Relaxed surfaces of MoIr2Os (P2/m)

Miller indices refer to the conventional cell with roughly a = 4.8 Å, b = 2.8 Å, c = 8.8 Å, beta = 90.1°. A slab's termination, or an adsorbate's site, needn't be the most stable one. Unless it was free, the lattice is the bulk crystal's, which may come from another functional.

A (001) slab (4 Ir, 2 Mo and 2 Os atoms), relaxed in RPBE:
8
Lattice="2.7593 0 0 0 4.8473 0 0 0 21.2157" pbc="T T F"
Ir 1.38 3.303 7.321
Os 0 0.755 7.36
Mo 0 4.034 9.431
Ir 1.38 1.59 9.511
Ir 1.38 3.258 11.704
Mo 0 0.813 11.785
Ir 1.38 1.544 13.895
Os 0 4.092 13.855

A (001) slab with N added as an adsorbate (8 Ir, 4 Mo, 1 N and 4 Os atoms), relaxed in RPBE with the first 8 atoms held:
17
Lattice="-5.5185 0 0 -2.7593 -4.8473 0 0 0 21.2157" pbc="T T F"
Os -5.519 -4.092 6.11
Os -2.759 -4.092 6.11
Ir -4.139 -1.544 6.071
Ir -1.38 -1.544 6.071
Mo -5.519 -0.813 8.181
Mo -2.759 -0.813 8.181
Ir -6.898 -3.258 8.261
Ir -4.139 -3.258 8.261
Ir -1.38 -1.584 10.416
Mo -5.523 -4.016 10.548
Mo -2.754 -4.016 10.548
Ir -4.139 -1.585 10.516
Ir -4.139 -3.246 12.644
Ir -6.898 -3.361 12.743
Os -5.436 -0.768 12.657
Os -2.841 -0.768 12.657
N -1.38 -1.526 13.706

A (001) slab with N added as an adsorbate (8 Ir, 4 Mo, 1 N and 4 Os atoms), relaxed in RPBE with the first 8 atoms held:
17
Lattice="-5.5185 0 0 -2.7593 -4.8473 0 0 0 21.2157" pbc="T T F"
Os -5.519 -4.092 6.11
Os -2.759 -4.092 6.11
Ir -4.139 -1.544 6.071
Ir -1.38 -1.544 6.071
Mo -5.519 -0.813 8.181
Mo -2.759 -0.813 8.181
Ir -6.898 -3.258 8.261
Ir -4.139 -3.258 8.261
Ir -4.139 -1.581 10.449
Ir -1.38 -1.591 10.42
Mo -5.498 -4.025 10.532
Mo -2.779 -4.025 10.532
Ir -4.139 -3.245 12.636
Ir -6.898 -3.116 12.684
Os -5.619 -0.8 12.668
Os -2.657 -0.8 12.669
N -4.139 -0.032 13.686

A (001) slab with O added as an adsorbate (8 Ir, 4 Mo, 1 O and 4 Os atoms), relaxed in RPBE with the first 8 atoms held:
17
Lattice="-5.5185 0 0 -2.7593 -4.8473 0 0 0 21.2157" pbc="T T F"
Os -5.519 -4.092 6.11
Os -2.759 -4.092 6.11
Ir -4.139 -1.544 6.071
Ir -1.38 -1.544 6.071
Mo -5.519 -0.813 8.181
Mo -2.759 -0.813 8.181
Ir -6.898 -3.258 8.261
Ir -4.139 -3.258 8.261
Ir -1.38 -1.593 10.427
Mo -5.535 -4.023 10.537
Mo -2.743 -4.023 10.537
Ir -4.139 -1.575 10.5
Ir -4.139 -3.263 12.633
Ir -6.898 -3.407 12.738
Os -5.422 -0.77 12.653
Os -2.856 -0.77 12.653
O -1.38 -1.563 13.795

A (001) slab with O added as an adsorbate (8 Ir, 4 Mo, 1 O and 4 Os atoms), relaxed in RPBE with the first 8 atoms held:
17
Lattice="-5.5185 0 0 -2.7593 -4.8473 0 0 0 21.2157" pbc="T T F"
Os -5.519 -4.092 6.11
Os -2.759 -4.092 6.11
Ir -4.139 -1.544 6.071
Ir -1.38 -1.544 6.071
Mo -5.519 -0.813 8.181
Mo -2.759 -0.813 8.181
Ir -6.898 -3.258 8.261
Ir -4.139 -3.258 8.261
Ir -4.139 -1.583 10.444
Ir -1.38 -1.598 10.441
Mo -5.494 -4.027 10.53
Mo -2.784 -4.027 10.53
Ir -4.139 -3.255 12.641
Os -5.63 -0.803 12.648
Os -2.648 -0.803 12.648
Ir -6.898 -3.114 12.682
O -4.139 -0.046 13.828
